Relaxed crystal structures

AcTh2N3 (Immm), relaxed in PBEsol:
{"group": "Immm", "cell": {"a": 3.679, "b": 5.252, "c": 11.096}, "sites": [["Ac", "2a", 0, 0, 0], ["Th", "4i", 0, 0, 0.334], ["N", "2d", 0.5, 0, 0.5], ["N", "4j", 0.5, 0, 0.1862]]}
